Relaxed point defects in ScHgHf2N2 (P63/mmc)

Each is one defect in a periodic cell, named by the atoms that it adds and removes. Nearby atoms may have rearranged, and its site needn't be the most stable one. Unless it was free, the lattice is the bulk crystal's, which may come from another functional.

One N vacancy (Hf36Hg18N35Sc18), relaxed in r2SCAN:
107
Lattice="-9.759 0 0 4.8795 -8.4515 0 0 0 19.4259" pbc="T T T"
Sc -3.252 -5.634 0.002
Sc 0 -5.635 0.001
Sc 3.252 -5.634 0.002
Sc -4.879 -2.818 -0.001
Sc -1.627 -2.817 0.001
Sc 1.627 -2.817 0.001
Sc -6.506 0 -0.001
Sc -3.252 0 -0.001
Sc 0 -0.001 0.002
N -3.252 -7.513 1.353
N 0 -7.511 1.351
N 3.252 -7.513 1.353
N -4.879 -4.694 1.353
N -1.626 -4.695 1.352
N 1.626 -4.695 1.352
N -6.507 -1.879 1.351
N -3.252 -1.879 1.351
N 0 -1.879 1.352
Hf -4.879 -6.573 2.473
Hf -1.626 -6.572 2.477
Hf 1.626 -6.572 2.477
Hf -6.507 -3.757 2.477
Hf -3.252 -3.757 2.477
Hf 0 -3.756 2.477
Hf -8.133 -0.94 2.477
Hf -4.879 -0.939 2.467
Hf -1.626 -0.94 2.477
Hg -4.879 -2.808 4.845
Hg -6.498 -0.005 4.845
Hg -3.261 -0.005 4.845
Hg -4.879 -8.448 4.856
Hg -6.503 -5.636 4.856
Hg -3.256 -5.636 4.856
Hg 0 -5.635 4.856
Hg -1.627 -2.817 4.856
Hg 1.627 -2.817 4.856
Hf -4.879 -6.573 7.246
Hf -1.622 -6.585 7.222
Hf 1.622 -6.585 7.222
Hf 0 -3.756 7.241
Hf -6.499 -3.746 7.222
Hf -3.26 -3.746 7.222
Hf -8.12 -0.938 7.222
Hf -4.879 -0.939 7.243
Hf -1.639 -0.938 7.222
N -3.254 -7.512 8.368
N 0 -7.51 8.365
N 3.254 -7.512 8.368
N -4.879 -4.697 8.368
N -1.625 -4.694 8.363
N 1.625 -4.694 8.363
N -6.508 -1.879 8.365
N -3.251 -1.879 8.365
N 0 -1.88 8.363
Sc -1.639 -8.444 9.712
Sc 1.639 -8.444 9.712
Sc -3.208 -5.608 9.669
Sc 0 -5.641 9.711
Sc 3.208 -5.608 9.669
Sc -8.126 -2.814 9.711
Sc -4.879 -2.831 9.712
Sc -1.633 -2.814 9.711
Sc 0 -0.052 9.669
N -1.621 -6.569 11.068
N 1.621 -6.569 11.068
N -6.512 -3.754 11.068
N -3.247 -3.754 11.068
N 0 -3.756 11.069
N -8.133 -0.946 11.068
N -4.879 -0.939 11.062
N -1.626 -0.946 11.068
Hf -3.23 -7.526 12.223
Hf 0 -7.52 12.193
Hf 3.23 -7.526 12.223
Hf -4.879 -4.669 12.223
Hf -1.644 -4.705 12.176
Hf 1.644 -4.705 12.176
Hf -6.5 -1.874 12.193
Hf -3.259 -1.874 12.193
Hf 0 -1.858 12.176
Hg -3.241 -5.627 14.581
Hg 0 -5.635 14.563
Hg 3.241 -5.627 14.581
Hg -4.879 -2.814 14.576
Hg -1.627 -2.817 14.563
Hg 1.627 -2.817 14.563
Hg -6.503 -0.002 14.576
Hg -3.256 -0.002 14.576
Hg 0 -0.014 14.581
Hf -3.252 -7.513 16.957
Hf 0 -7.513 16.951
Hf 3.252 -7.513 16.957
Hf -4.879 -4.695 16.957
Hf -1.626 -4.695 16.952
Hf 1.626 -4.695 16.952
Hf -6.505 -1.878 16.951
Hf -3.254 -1.878 16.951
Hf 0 -1.879 16.952
N -4.879 -6.573 18.078
N -1.626 -6.573 18.079
N 1.626 -6.573 18.079
N -6.507 -3.756 18.079
N -3.252 -3.756 18.079
N 0 -3.756 18.077
N -8.133 -0.94 18.079
N -4.879 -0.939 18.077
N -1.626 -0.94 18.079
